Relaxed surfaces of In3Al5O12 (Ia-3d)

Miller indices refer to the conventional cell with roughly a = 12.0 Å. A slab's termination, or an adsorbate's site, needn't be the most stable one. Unless it was free, the lattice is the bulk crystal's, which may come from another functional.

A (321) slab (80 Al, 48 In and 192 O atoms), relaxed in r2SCAN with the first 154 atoms held:
320
Lattice="10.2483 0 0 -3.4161 25.5636 0 0 0 28.4926" pbc="T T F"
Al 5.978 1.141 11.439
Al 4.27 4.337 11.439
O 4.26 9.702 11.404
In -0.854 13.923 11.439
In 7.686 17.119 11.439
O 1.184 17.721 11.472
O 1.237 14.763 11.573
O 3.94 17.69 11.632
O 2.945 24.999 11.605
O 5.968 4.694 11.706
O 4.28 22.778 11.658
Al 0.854 3.195 11.835
Al 1.708 6.391 11.835
Al 6.832 6.391 11.835
Al 2.562 9.586 11.835
O -0.864 11.693 11.787
Al 4.27 15.977 11.835
Al 0 19.173 11.835
Al 5.124 19.173 11.835
Al 5.978 22.368 11.835
O 4.28 1.089 11.883
O 7.696 8.087 11.963
O 5.968 15.567 12.011
O 6.308 20.655 12.037
O 7.303 13.346 12.064
O -1.237 23.583 12.096
Al -0.854 8.445 12.23
Al 7.686 11.641 12.23
O -1.184 20.625 12.197
In 2.562 21.227 12.23
In 0.854 24.422 12.23
O 1.84 1.833 12.341
O 9.404 3.079 12.266
O 9.012 0.308 12.36
O 6.964 2.218 12.415
O 5.256 7.318 12.379
O 1.237 4.718 12.622
O 0.132 7.062 12.675
O 2.572 12.985 12.906
O -1.84 15.543 12.885
O -1.184 18.133 12.911
O 3.887 3.627 12.999
In 5.978 9.358 13.021
Al 4.27 12.554 13.021
O 6.308 18.256 13.017
Al -0.854 22.14 13.021
In -2.562 25.335 13.021
O 3.94 19.739 13.22
O 6.361 23.365 13.229
O 3.284 15.671 13.255
O 1.184 19.585 13.273
O 0.844 22.455 13.337
Al 3.416 1.826 13.416
Al 8.54 1.826 13.416
In 9.394 5.021 13.416
In 0.854 11.412 13.416
Al 1.708 14.608 13.416
Al 6.832 14.608 13.416
In 2.562 17.803 13.416
In 4.27 24.194 13.416
O 2.572 6.76 13.495
O 7.303 5.851 13.603
O -0.524 9.477 13.612
O 2.232 9.631 13.559
O 0.132 13.545 13.577
O 2.945 0.025 13.833
In 5.978 3.88 13.811
Al 4.27 7.076 13.811
O 7.356 10.96 13.814
Al -0.854 16.662 13.811
In -2.562 19.857 13.811
O 4.6 11.083 13.921
O 5.256 13.673 13.947
O 0.844 16.231 13.926
O 3.284 22.154 14.157
O 2.179 24.498 14.21
O -0.132 1.434 14.417
O 4.992 1.819 14.491
O 8.069 3.344 14.471
O -1.84 21.897 14.453
O 7.676 0.572 14.566
In 2.562 4.793 14.602
In 0.854 7.989 14.602
O 4.6 8.591 14.635
Al 5.978 17.575 14.602
Al 4.27 20.77 14.602
O 4.653 5.633 14.736
O 7.356 8.56 14.795
O 7.696 13.648 14.821
O 6.361 15.869 14.768
O 2.552 2.563 14.949
O 5.968 21.128 14.869
Al 5.978 0.456 14.997
Al 7.686 6.847 14.997
Al 3.416 10.043 14.997
Al 8.54 10.043 14.997
Al -0.854 13.238 14.997
O 4.28 17.523 15.045
Al 0.854 19.629 14.997
Al 1.708 22.825 14.997
Al 6.832 22.825 14.997
O -2.552 24.521 15.126
O 0.471 4.216 15.227
O 9.384 6.437 15.174
O -0.524 11.526 15.2
O 2.179 14.453 15.258
Al 0.854 2.511 15.393
O 2.232 11.495 15.36
In 5.978 12.097 15.393
In 4.27 15.293 15.393
O -0.844 19.513 15.428
Al -0.854 24.879 15.393
O -1.237 16.742 15.523
O 1.84 18.267 15.503
O 5.256 23.752 15.541
O 6.964 18.652 15.577
O 1.237 21.152 15.784
O 0.132 23.496 15.837
O 1.576 6.413 16.047
O 5.988 3.855 16.068
O 2.232 9.003 16.074
In 9.394 0.228 16.183
Al 7.686 3.424 16.183
O -0.524 9.126 16.18
Al 2.562 13.01 16.183
In 0.854 16.206 16.183
O 3.887 20.061 16.162
O 6.7 6.541 16.418
O 4.6 10.455 16.436
O 7.356 10.609 16.383
O -0.471 14.235 16.392
O 4.26 13.325 16.499
In 4.27 2.282 16.579
Al 0 5.478 16.579
Al 5.124 5.478 16.579
In 5.978 8.673 16.579
In 7.686 15.064 16.579
Al -1.708 18.26 16.579
Al 3.416 18.26 16.579
In -0.854 21.455 16.579
O 5.648 0.501 16.721
O 3.548 4.415 16.74
O 2.572 23.194 16.658
O 2.892 0.347 16.775
O -2.945 22.285 16.766
O 0.524 1.83 16.977
Al 2.562 7.532 16.974
In 0.854 10.728 16.974
O 2.945 16.458 16.995
In 5.978 20.314 16.974
Al 4.27 23.509 16.974
O 8.016 1.953 17.084
O 8.672 4.543 17.11
O 4.26 7.101 17.089
O 5.865 24.503 7.031
In 7.433 0.167 7.542
Al -3.021 25.389 7.616
O -0.529 14.82 7.672
O 0.508 1.516 7.773
O 3.464 5.597 7.91
O 5.763 3.903 8.011
Al 5.108 5.421 8.367
Al 0.689 13.906 8.384
O 2.386 14.036 8.406
O -2.137 24.167 8.423
O 3.982 1.204 8.487
O 4.771 16.129 8.546
O 4.367 18.834 8.499
In 6.078 22.981 8.534
O 2.853 8.461 8.593
Al 2.572 10.153 8.607
O 7.328 16.779 8.587
O 0.868 10.257 8.694
Al -1.737 15.557 8.71
O 6.419 20.827 8.741
O 2.502 24.372 8.715
O 9.27 4.231 8.762
Al 5.045 2.596 8.854
Al -0.212 2.662 8.864
O 8.993 7.437 8.909
Al 7.609 12.326 8.922
Al 3.28 15.445 8.941
Al 5.732 17.547 8.861
O 4.124 22.172 8.92
Al 1.031 25.147 8.856
O 8.623 10.997 9.101
O 5.943 12.221 9.12
Al 4.708 20.498 9.101
O 5.708 9.34 9.246
In 2.282 4.784 9.281
In 0.766 8.156 9.326
O 3.527 11.352 9.279
O 1.981 16.588 9.309
O 7.796 14.001 9.367
Al 9.251 5.796 9.546
O 5.762 6.477 9.562
O 0.357 12.833 9.719
O -0.912 22.067 9.667
O 4.978 24.626 9.679
In 7.688 9.038 9.783
O 8.963 1.788 9.908
O 6.256 1.967 9.923
O 1.177 3.083 10.02
O 3.86 3.323 10.023
O 0.747 6.054 10.03
In 2.708 18.502 10.011
In 4.32 7.871 10.132
Al 0.664 21.653 10.055
Al 3.482 23.563 10.128
O -0.079 24.751 10.107
Al 5.144 10.891 10.179
Al -0.049 11.01 10.174
Al -1.704 23.74 10.202
O -0.83 15.83 10.264
In -2.434 20.41 10.275
In 2.598 1.282 10.383
O 6.158 18.326 10.43
In 5.853 13.949 10.454
O -1.257 18.728 10.451
O 6.993 22.811 10.484
Al 9.296 0.217 10.635
In 2.545 12.878 10.65
O 3.824 14.79 10.551
O 1.184 20.1 10.564
O -0.506 9.266 10.711
Al 0.854 16.248 10.665
O 3.954 20.128 10.693
O 1.849 22.702 10.711
O -2.568 25.491 10.672
In 7.724 3.393 10.753
O 8.262 5.493 10.985
O 3.218 5.69 10.988
O 2.108 8.065 11.094
O 6.726 10.602 11.226
O 1.57 10.958 11.248
O 4.657 12.384 11.325
O 6.613 12.967 17.367
O -0.122 17.902 17.422
O 1.529 12.764 17.553
O 5.575 15.317 17.576
O 7.538 17.034 17.61
O 5.06 18.372 17.569
Al -0.89 8.424 17.713
O -2.189 19.807 17.695
In 2.625 21.089 17.719
O 4.583 25.018 17.732
O -0.357 6.796 17.83
Al 7.673 11.636 17.833
O 4.724 22.047 17.784
O -2.868 24.983 17.835
O -0.873 12.035 17.904
In 0.677 24.529 17.883
O 0.87 4.577 18.062
O 7.699 8.31 18.134
Al 4.967 13.636 18.142
O 2.489 18.922 18.058
Al 6.805 0.864 18.174
Al 2.574 4.191 18.237
Al 4.294 10.551 18.21
Al -0.052 13.815 18.236
Al -2.598 23.302 18.197
Al 1.598 0.953 18.252
O 1.015 15.436 18.345
Al 5.849 16.922 18.344
O -0.848 22.902 18.319
O 5.597 2.274 18.403
O 2.798 2.467 18.376
O 5.599 5.133 18.446
O 0.583 20.65 18.382
O 2.568 10.366 18.473
O -1.595 14.779 18.617
Al 0.8 18.843 18.605
O 2.328 7.809 18.724
O 5.335 9.25 18.737
O 0.062 9.512 18.697
Al 2.777 15.829 18.669
In 9.189 2.749 18.801
In 7.741 5.994 18.797
O 4.553 12.073 18.986
O 3.478 14.267 19.049
In -0.995 16.659 19.179
O 2.225 25.2 19.213
In 4.49 6.82 19.287
O 2.88 0.065 19.357
O 7.535 10.829 19.385
O 6.065 20.433 19.45
Al 6.002 3.654 19.47
O 2.943 5.356 19.54
In 0.983 6.231 19.522
O 3.993 16.884 19.462
Al -2.499 19.864 19.511
O 6.551 23.154 19.55
O 7.858 1.167 19.641
O 0.349 1.392 19.564
O 7.719 4.025 19.612
In 2.361 12.469 19.585
In 4.274 18.917 19.585
Al -0.127 21.791 19.583
Al 5.08 21.984 19.595
In 5.829 25.194 19.601
Al 6.974 9.027 19.651
Al 1.599 9.296 19.651
O 3.56 20.853 19.723
In 4.099 1.578 19.928
O 0.36 13.161 19.919
In -0.652 11.268 20.011
O 6.292 17.622 19.984
O 0.298 18.006 20.017
O 6.325 7.29 20.085
O 7.677 18.139 20.091
O 1.204 22.788 20.084
Al 2.576 23.761 20.116
O -1.413 20.94 20.283
O 4.212 23.425 20.349
O 9.275 6.275 20.392
O 1.35 10.777 20.66
O 4.964 3.145 20.792
O 0.947 8.053 20.86
O 8.309 9.051 20.942
Al -0.761 7.861 21.024

A (211) slab (60 Al, 36 In and 144 O atoms), relaxed in r2SCAN with the first 112 atoms held:
240
Lattice="10.2483 0 0 0 16.7353 0 0 0 29.3915" pbc="T T F"
Al 1.708 0 11.397
Al 6.832 0 11.397
Al 9.394 2.092 11.397
Al 4.27 6.276 11.397
Al 1.708 8.368 11.397
Al 6.832 8.368 11.397
Al 9.394 10.46 11.397
Al 4.27 14.643 11.397
O 0.844 1.69 11.592
O 5.968 6.677 11.592
O 5.256 9.381 11.756
O 0.132 15.722 11.756
Al 5.978 3.138 12.001
Al 0.854 5.23 12.001
In 5.978 11.506 12.001
In 0.854 13.597 12.001
O 0.132 9.185 12.095
O 5.256 15.918 12.095
O 4.28 3.17 12.446
O 9.404 5.197 12.446
O 6.361 1.494 12.486
O 1.237 6.873 12.486
O 2.232 11.875 12.478
O 7.356 13.228 12.478
O 9.724 11.734 12.559
O 4.6 13.369 12.559
O 1.84 3.988 12.756
O 6.964 4.38 12.756
O 2.572 9.044 12.958
O 7.696 16.059 12.958
O 9.012 2.494 13.063
O 3.887 5.874 13.063
O 2.179 0.196 13.236
In 4.27 1.046 13.209
In 9.394 7.322 13.209
O 7.303 8.172 13.236
Al 4.27 9.414 13.209
Al 9.394 15.689 13.209
O 4.6 11.057 13.731
O 9.724 14.046 13.731
In 0.854 2.092 13.813
Al 3.416 4.184 13.813
Al 8.54 4.184 13.813
In 5.978 6.276 13.813
In 0.854 10.46 13.813
Al 3.416 12.551 13.813
Al 8.54 12.551 13.813
In 5.978 14.643 13.813
O 7.356 11.057 13.894
O 2.232 14.046 13.894
O 9.777 0.196 14.39
In 7.686 1.046 14.417
In 2.562 7.322 14.417
O 4.653 8.172 14.39
Al 7.686 9.414 14.417
Al 2.562 15.689 14.417
O 2.945 2.494 14.562
O 8.069 5.874 14.562
O 9.384 9.044 14.667
O 4.26 16.059 14.667
O 10.117 3.988 14.87
O 4.992 4.38 14.87
O 5.595 1.494 15.139
O 0.471 6.873 15.139
O 2.232 11.734 15.066
O 9.724 11.875 15.148
O 4.6 13.228 15.148
O 7.356 13.369 15.066
O 7.676 3.17 15.179
O 2.552 5.197 15.179
O 1.576 9.185 15.53
O 6.7 15.918 15.53
Al 5.978 3.138 15.624
Al 0.854 5.23 15.624
In 5.978 11.506 15.624
In 0.854 13.597 15.624
O 6.7 9.381 15.869
O 1.576 15.722 15.869
O 0.864 1.69 16.034
O 5.988 6.677 16.034
Al 0 0 16.228
Al 5.124 0 16.228
Al 2.562 2.092 16.228
Al 7.686 6.276 16.228
Al 0 8.368 16.228
Al 5.124 8.368 16.228
Al 2.562 10.46 16.228
Al 7.686 14.643 16.228
O 4.26 10.058 16.423
O 9.384 15.045 16.423
O 8.672 1.014 16.587
O 3.548 7.354 16.587
In 9.394 3.138 16.832
In 4.27 5.23 16.832
Al 9.394 11.506 16.832
Al 4.27 13.597 16.832
O 3.548 0.818 16.927
O 8.672 7.55 16.927
O 5.648 3.507 17.309
O 0.524 4.86 17.309
O 9.777 9.862 17.317
O 7.696 11.538 17.277
O 2.572 13.565 17.277
O 4.653 15.241 17.317
O 2.892 3.366 17.39
O 8.016 5.001 17.39
O 5.256 12.356 17.587
O 0.132 12.747 17.587
O 5.988 0.677 17.789
O 0.864 7.691 17.789
O 2.179 10.861 17.894
O 7.303 14.242 17.894
Al 2.557 11.523 7.482
Al 7.681 13.58 7.482
O 0.87 11.616 7.608
O 5.995 13.487 7.608
O 2.819 9.858 7.776
O 7.943 15.245 7.776
O 8.67 12.29 7.885
O 3.546 12.813 7.885
O 9.183 0.888 8.124
O 4.059 7.48 8.124
O 0.836 3.067 8.33
O 5.96 5.3 8.33
O 5.72 10.741 8.278
O 0.595 14.362 8.278
O 9.036 8.827 8.383
O 3.911 16.276 8.383
Al 0.513 1.413 8.502
Al 5.637 6.955 8.502
In 0.778 9.69 8.618
In 5.902 15.413 8.618
In 7.706 10.548 8.906
Al 5.153 12.44 8.908
Al 0.029 12.663 8.908
In 2.582 14.555 8.906
In 7.579 1.919 9.02
O 4.039 2.676 8.983
O 9.163 5.692 8.983
In 2.455 6.449 9.02
Al 5.073 4.085 9.2
Al 10.197 4.282 9.2
In 4.337 9.439 9.316
In 9.461 15.664 9.316
Al 4.186 0.955 9.407
Al 9.31 7.412 9.407
O 1.177 0.161 9.477
O 6.301 8.207 9.477
O 5.933 0.658 9.722
O 0.809 7.71 9.722
O 9.787 11.01 9.793
O 4.663 14.093 9.793
O 6.732 12.371 10.058
O 1.608 12.732 10.058
O 9.057 3.382 10.23
O 3.933 4.985 10.23
O 6.363 3.559 10.315
O 1.239 4.809 10.315
O 4.256 11.475 10.295
O 9.38 13.628 10.295
O 2.132 9.852 10.37
O 7.257 15.251 10.37
O 8.358 0.86 10.742
O 3.233 7.508 10.742
Al 2.588 11.483 10.816
Al 7.712 13.62 10.816
In 2.659 3.113 10.874
In 7.783 5.255 10.874
O 3.293 1.049 10.956
O 8.417 7.319 10.956
O 7.712 9.982 11.111
O 2.588 15.121 11.111
Al 7.672 0.985 17.99
Al 2.547 7.383 17.99
In 7.676 9.404 18.017
In 2.551 15.699 18.017
O 5.68 8.47 18.078
O 0.556 16.633 18.078
O 7.995 2.63 18.461
O 2.871 5.737 18.461
Al 6.858 12.498 18.646
Al 1.734 12.605 18.646
In 4.17 2.246 18.726
Al 6.829 4.124 18.708
Al 1.705 4.243 18.708
In 9.295 6.121 18.726
In 4.352 10.527 18.723
In 9.476 14.576 18.723
O 0.555 2.775 18.836
O 5.679 5.593 18.836
O 3.027 8.614 19.112
O 8.151 16.489 19.112
In 0.954 9.613 19.206
In 6.078 15.49 19.206
Al 0.903 1.101 19.342
Al 6.027 7.267 19.342
O 6.441 10.795 19.427
O 1.317 14.308 19.427
O 2.663 0.771 19.508
O 7.787 7.597 19.508
O 3.328 12.339 19.607
O 8.452 12.764 19.607
O 5.775 3.035 19.924
O 0.651 5.333 19.924
O 0.807 11.647 19.917
O 5.931 13.456 19.917
O 2.989 3.682 19.995
O 8.113 4.686 19.995
O 9.182 9.873 20.036
O 4.058 15.23 20.036
In 9.069 2.915 20.335
In 3.945 5.453 20.335
Al 9.423 11.611 20.553
Al 4.299 13.492 20.553
O 10.003 1.07 20.671
O 4.879 7.298 20.671
Al 3.413 8.482 20.899
Al 8.537 16.621 20.899
Al 8.462 8.507 20.957
O 4.44 9.981 20.966
O 9.565 15.121 20.966
Al 3.338 16.596 20.957
Al 6.023 1.803 21.112
Al 0.899 6.565 21.112
O 1.912 9.517 21.253
Al 6.137 10.465 21.258
Al 1.013 14.638 21.258
O 7.036 15.586 21.253
O 4.642 0.914 21.384
O 7.673 1.512 21.393
O 2.548 6.855 21.393
O 9.766 7.454 21.384
In 2.425 11.518 21.573
In 7.549 13.585 21.573
O 7.121 9.147 21.758
O 1.997 15.956 21.758
O 6.34 11.977 22.131
O 9.034 12.217 22.141
O 3.91 12.886 22.141
O 1.216 13.126 22.131

A (321) slab (80 Al, 48 In and 192 O atoms), relaxed in r2SCAN with the first 132 atoms held:
320
Lattice="10.2483 0 0 -3.4161 25.5636 0 0 0 28.2263" pbc="T T F"
O 8.069 13.848 11.515
O 6.964 16.192 11.568
O 9.064 1.699 11.804
O -0.844 22.115 11.799
O 4.992 24.673 11.778
O 6.308 1.822 11.911
Al 9.394 5.706 11.914
In 7.686 8.902 11.914
O 0.471 12.757 11.893
In 2.562 18.488 11.914
Al 0.854 21.683 11.914
O 3.94 3.305 12.113
O 6.361 6.931 12.122
O -0.132 24.801 12.148
O 1.184 3.151 12.167
O 0.844 6.021 12.23
In 2.562 1.369 12.309
In 4.27 7.76 12.309
Al 0 10.956 12.309
Al 5.124 10.956 12.309
In 5.978 14.151 12.309
In -2.562 20.542 12.309
Al -1.708 23.738 12.309
Al 3.416 23.738 12.309
O -0.844 15.89 12.389
O 3.887 14.981 12.496
O 6.308 18.607 12.505
O -1.184 18.761 12.452
O 6.964 22.675 12.47
Al 9.394 0.228 12.705
In 7.686 3.424 12.705
O -0.471 9.154 12.726
In 2.562 13.01 12.705
Al 0.854 16.206 12.705
O 3.94 20.089 12.708
O 1.184 20.212 12.814
O 1.84 22.803 12.841
O -2.572 25.361 12.82
O 3.284 5.72 13.05
O 2.179 8.064 13.104
O 8.408 5.463 13.347
O 6.7 10.564 13.31
O 1.576 10.948 13.385
O 4.653 12.474 13.365
Al 5.978 1.141 13.495
Al 4.27 4.337 13.495
O 4.26 9.702 13.46
In -0.854 13.923 13.495
In 7.686 17.119 13.495
O 1.184 17.721 13.528
O 1.237 14.763 13.63
O 3.94 17.69 13.688
O 4.28 22.778 13.714
O 2.945 24.999 13.661
O 5.968 4.694 13.762
O -0.864 11.693 13.843
O 4.28 1.089 13.939
Al 0.854 3.195 13.891
Al 1.708 6.391 13.891
Al 6.832 6.391 13.891
Al 2.562 9.586 13.891
Al 4.27 15.977 13.891
Al 0 19.173 13.891
Al 5.124 19.173 13.891
Al 5.978 22.368 13.891
O 7.696 8.087 14.019
O 7.303 13.346 14.12
O 5.968 15.567 14.067
O 6.308 20.655 14.093
O -1.237 23.583 14.152
O 9.404 3.079 14.322
Al -0.854 8.445 14.286
Al 7.686 11.641 14.286
O -1.184 20.625 14.253
In 2.562 21.227 14.286
In 0.854 24.422 14.286
O 9.012 0.308 14.417
O 1.84 1.833 14.397
O 5.256 7.318 14.435
O 6.964 2.218 14.471
O 1.237 4.718 14.678
O 0.132 7.062 14.731
O -1.84 15.543 14.941
O 2.572 12.985 14.962
O -1.184 18.133 14.967
O 3.887 3.627 15.055
In 5.978 9.358 15.077
Al 4.27 12.554 15.077
O 6.308 18.256 15.074
Al -0.854 22.14 15.077
In -2.562 25.335 15.077
O 3.284 15.671 15.311
O 1.184 19.585 15.329
O 3.94 19.739 15.276
O 6.361 23.365 15.285
O 0.844 22.455 15.393
Al 3.416 1.826 15.472
Al 8.54 1.826 15.472
In 9.394 5.021 15.472
In 0.854 11.412 15.472
Al 1.708 14.608 15.472
Al 6.832 14.608 15.472
In 2.562 17.803 15.472
In 4.27 24.194 15.472
O 2.572 6.76 15.551
O 2.232 9.631 15.615
O 0.132 13.545 15.633
O 7.303 5.851 15.659
O -0.524 9.477 15.668
O 2.945 0.025 15.889
In 5.978 3.88 15.867
Al 4.27 7.076 15.867
O 7.356 10.96 15.871
Al -0.854 16.662 15.867
In -2.562 19.857 15.867
O 4.6 11.083 15.977
O 5.256 13.673 16.003
O 0.844 16.231 15.982
O 3.284 22.154 16.213
O 2.179 24.498 16.266
O -0.132 1.434 16.473
O 4.992 1.819 16.547
O 8.069 3.344 16.528
O -1.84 21.897 16.509
O 7.676 0.572 16.622
In 2.562 4.793 16.658
In 0.854 7.989 16.658
O 4.6 8.591 16.691
Al 5.978 17.575 16.658
Al 4.27 20.77 16.658
O 4.653 5.633 16.792
O 6.361 15.869 16.824
O -0.439 17.501 7.532
Al -0.744 19.221 7.531
O -2.443 19.291 7.647
O 5.627 16.616 7.829
O 5.153 13.51 7.881
Al 4.313 21.423 7.9
O 2.309 18.632 8.009
O 5.289 20.056 8.027
O 2.616 21.355 7.999
O 1.881 0.471 8.085
O 0.135 20.503 8.154
In 7.593 17.291 8.273
In -1.326 13.624 8.436
O 9.43 5.893 8.505
Al 5.663 15.006 8.537
O 4.573 22.985 8.54
O 4.857 7.991 8.627
O 3.357 10.656 8.728
In 4.246 18.122 8.65
Al 0.77 5.421 8.764
O 2.114 6.432 8.823
O 7.541 15.082 8.812
O -2.838 21.941 8.783
In 2.767 2.012 8.94
O 4.854 10.717 8.923
O 0.305 12.329 8.896
In 1.184 17.05 8.87
O 7.904 11.94 9.045
O 2.983 16.069 8.952
Al 1.753 20.084 9.034
Al 6.88 20.192 9.099
O 9.192 2.486 9.24
O -0.208 8.465 9.188
O 6.467 2.217 9.332
In 7.779 3.968 9.309
Al 3.51 7.272 9.334
Al 8.531 7.273 9.285
In -0.779 10.425 9.296
O 0.534 23.826 9.341
O 5.985 25.203 9.318
O 7.108 6.074 9.37
O 7.512 8.869 9.449
Al 5.757 9.198 9.415
In 2.537 23.018 9.381
Al -2.544 25.512 9.439
O 3.93 3.565 9.529
In -0.881 22.165 9.466
In 4.356 12.723 9.562
O 1.14 4.014 9.679
O 6.33 18.399 9.654
O -0.211 14.761 9.85
O -1.369 17.161 10.033
In 7.868 0.808 10.116
In 6.07 23.167 10.109
Al 0.865 13.404 10.248
O 5.059 14.736 10.241
O 3.315 19.697 10.167
Al 2.673 10.238 10.34
O 0.87 18.721 10.276
O -1.814 20.027 10.251
O 1.246 21.437 10.251
O -2.126 24.061 10.443
O 4.038 1.163 10.515
O 1.254 1.387 10.472
O 2.85 8.477 10.548
O 2.575 13.729 10.512
Al 5.224 2.657 10.635
O 4.232 6.235 10.62
Al 0.839 24.983 10.642
Al 0.006 2.753 10.698
Al 5.993 5.885 10.698
Al 3.411 15.604 10.668
Al -0.826 18.677 10.725
O 5.999 20.862 10.697
O 0.965 10.316 10.804
Al 7.652 12.254 10.77
Al -1.691 15.565 10.775
O 2.576 24.687 10.827
O 6.279 4.213 11.048
In 2.691 4.605 11.017
O 4.249 17.251 10.974
O 8.939 7.192 11.102
Al 5.941 17.592 11.125
Al 4.316 20.774 11.127
O 3.824 22.427 11.075
O 9.073 4.206 11.156
In 0.769 8.079 11.16
O 5.599 9.396 11.237
O 5.982 12.206 11.214
O 8.65 10.904 11.324
O 1.855 16.37 11.328
O 3.545 11.334 11.371
Al 5.972 0.46 16.992
O 2.571 2.611 17.048
O 7.412 8.614 17.018
O 7.685 13.652 17.005
Al 0.765 19.615 17.013
O 6.008 21.038 17.049
Al 1.676 22.824 17.037
Al 7.727 6.829 17.133
Al 8.625 10.04 17.124
Al 3.505 10.068 17.082
Al -0.832 13.288 17.071
Al 6.861 22.826 17.064
O 4.286 17.451 17.249
O 0.571 4.239 17.313
O -0.791 6.517 17.255
O 2.357 11.48 17.35
O -0.463 11.582 17.256
In 4.278 15.275 17.259
Al 0.834 2.512 17.404
In 6.017 11.954 17.413
O 2.259 14.409 17.406
O -0.938 19.386 17.436
O -2.514 24.553 17.363
Al -0.765 24.901 17.481
O -1.181 16.682 17.606
O 1.818 18.269 17.589
O 5.267 23.716 17.605
O 1.134 21.132 17.802
O 0.21 23.549 17.934
O 1.629 6.519 18.047
O 6.837 18.284 17.969
O 3.788 19.994 18.135
In 9.368 0.237 18.175
O -0.353 9.176 18.248
O 5.984 3.877 18.293
Al 2.722 12.92 18.253
In 0.889 16.426 18.269
Al 7.765 3.479 18.36
O 2.453 9.108 18.419
In 4.199 2.305 18.524
Al 5.126 5.495 18.548
O 6.566 6.626 18.46
In 5.782 8.585 18.508
O 4.857 10.412 18.469
In 7.734 15.247 18.542
Al -0.021 5.402 18.601
O 7.595 10.978 18.59
O 4.43 13.267 18.59
O -0.517 14.159 18.622
O 5.603 0.653 18.742
O 2.64 23.09 18.75
O 2.925 0.482 18.838
In 0.894 10.663 18.781
Al -1.672 18.296 18.793
Al 3.433 18.293 18.786
O 0.451 1.823 18.943
Al 2.723 7.487 18.915
In -0.855 21.464 18.882
O 3.617 4.398 19.029
O 8.681 4.745 19.008
O 7.224 22.494 18.967
Al 4.372 23.326 19.084
O 7.915 1.95 19.228
O 5.53 15.664 19.216
In 6.03 20.423 19.216
O 2.773 16.476 19.323
O 4.284 7.007 19.351
Al 6.129 17.326 19.485
O 1.652 12.464 19.594
O -2.22 19.883 19.635
In 2.6 21.085 19.555
O -0.085 17.873 19.657
Al 6.969 0.651 19.798
Al 7.947 12.12 19.819
O 4.65 24.904 19.828
O 7.756 16.905 19.875
O 4.997 18.514 19.869
Al 1.654 1.072 19.952
O 6.823 13.411 19.97
Al 5.196 14.109 19.982
O 4.628 21.825 19.984
Al -2.322 23.666 20.036
Al 2.255 4.068 20.092
O 0.986 5.151 20.088
Al 0.297 13.491 20.106
In 1.027 24.275 20.119
O 2.523 18.994 20.231
Al 0.839 19.086 20.368
O 0.597 20.765 20.41
O -0.781 23.063 20.376
O -2.662 25.253 20.494
O 2.551 2.459 20.588
O -0.811 12.229 20.597
Al 2.648 15.346 20.633
O 1.03 14.876 20.822
O 3.982 14.446 21.149
